Relaxed point defects in ZrSnO4 (P2/c)

Each is one defect in a periodic cell, named by the atoms that it adds and removes. Nearby atoms may have rearranged, and its site needn't be the most stable one. Unless it was free, the lattice is the bulk crystal's, which may come from another functional.

One O vacancy (O63Sn16Zr16), relaxed in r2SCAN:
95
Lattice="9.7504 -5.7338 -0.0996 -19.5007 0 0.1992 -9.5486 11.4676 -10.3892" pbc="T T T"
O -6.005 7.981 -10.005
O -15.519 10.9 -10.001
O -10.638 10.934 -9.977
O -10.87 8.012 -9.92
O -25.291 10.874 -9.856
O -20.434 10.895 -9.926
O -20.67 8.03 -9.834
O -15.831 7.992 -9.837
Sn -9.581 6.69 -9.079
Sn -4.687 6.728 -9.13
Zr -16.822 9.734 -9.081
Zr -11.949 9.714 -9.059
Sn -14.46 6.711 -9.029
Zr -21.766 9.63 -8.962
Zr -26.657 9.629 -8.909
Sn -19.108 6.972 -8.832
O -8.531 5.036 -8.179
O -3.653 5.125 -8.214
O -8.251 7.939 -8.217
O -13.161 8.003 -8.18
O -13.376 5.147 -8.094
O -22.904 8.004 -8.058
O -18.225 5.045 -8.018
O -5.881 6.29 -7.478
O -6.15 3.442 -7.396
O -1.193 3.461 -7.414
O -10.705 6.32 -7.388
O -15.797 3.456 -7.269
O -10.922 3.456 -7.32
O -20.507 6.279 -7.259
O -15.614 6.341 -7.343
Zr -2.333 1.839 -6.576
Zr 2.567 1.846 -6.574
Sn -4.781 4.75 -6.527
Sn -9.631 4.756 -6.453
Zr -12.055 1.807 -6.447
Sn -19.383 4.756 -6.363
Sn -14.498 4.751 -6.409
Zr -7.101 1.811 -6.35
O -3.471 3.473 -5.661
O -3.678 0.605 -5.594
O 1.215 0.582 -5.628
O -8.304 3.445 -5.629
O -13.443 0.594 -5.501
O -8.548 0.608 -5.539
O -18.065 3.469 -5.484
O -13.191 3.479 -5.538
O -1.254 2.235 -4.813
O -10.752 5.111 -4.762
O -5.902 5.114 -4.828
O -10.984 2.23 -4.697
O -6.076 2.249 -4.723
O -15.653 5.158 -4.73
O -15.85 2.25 -4.636
O -20.497 5.1 -4.64
Sn -4.753 0.945 -3.871
Sn 0.059 0.968 -3.941
Sn -9.68 0.947 -3.833
Sn -14.538 0.954 -3.791
Zr -16.98 3.888 -3.753
Zr -12.09 3.855 -3.813
Zr -7.277 3.932 -3.836
Zr -21.877 3.863 -3.718
O -3.699 -0.626 -2.977
O 1.133 -0.604 -3.003
O -8.352 2.243 -3.002
O -3.482 2.248 -3.012
O -13.475 -0.617 -2.867
O -8.579 -0.603 -2.896
O -13.23 2.236 -2.915
O -18.12 2.251 -2.876
O -1.278 -2.238 -2.153
O 3.574 -2.242 -2.234
O -5.912 0.607 -2.197
O -1.063 0.617 -2.248
O -11.033 -2.244 -2.078
O -6.152 -2.244 -2.111
O -15.694 0.596 -2.109
O -10.792 0.625 -2.124
Zr -2.402 -3.875 -1.26
Zr 2.464 -3.892 -1.346
Zr 7.374 -3.889 -1.346
Sn -4.812 -0.964 -1.287
Sn 0.009 -0.929 -1.259
Zr -7.3 -3.914 -1.244
Sn -14.608 -0.959 -1.164
Sn -9.734 -0.961 -1.213
O 1.332 -2.267 -0.462
O 1.136 -5.159 -0.362
O 5.99 -5.131 -0.432
O -3.528 -2.236 -0.388
O -8.61 -5.136 -0.316
O -3.793 -5.104 -0.343
O -8.428 -2.254 -0.331
O -13.31 -2.238 -0.3
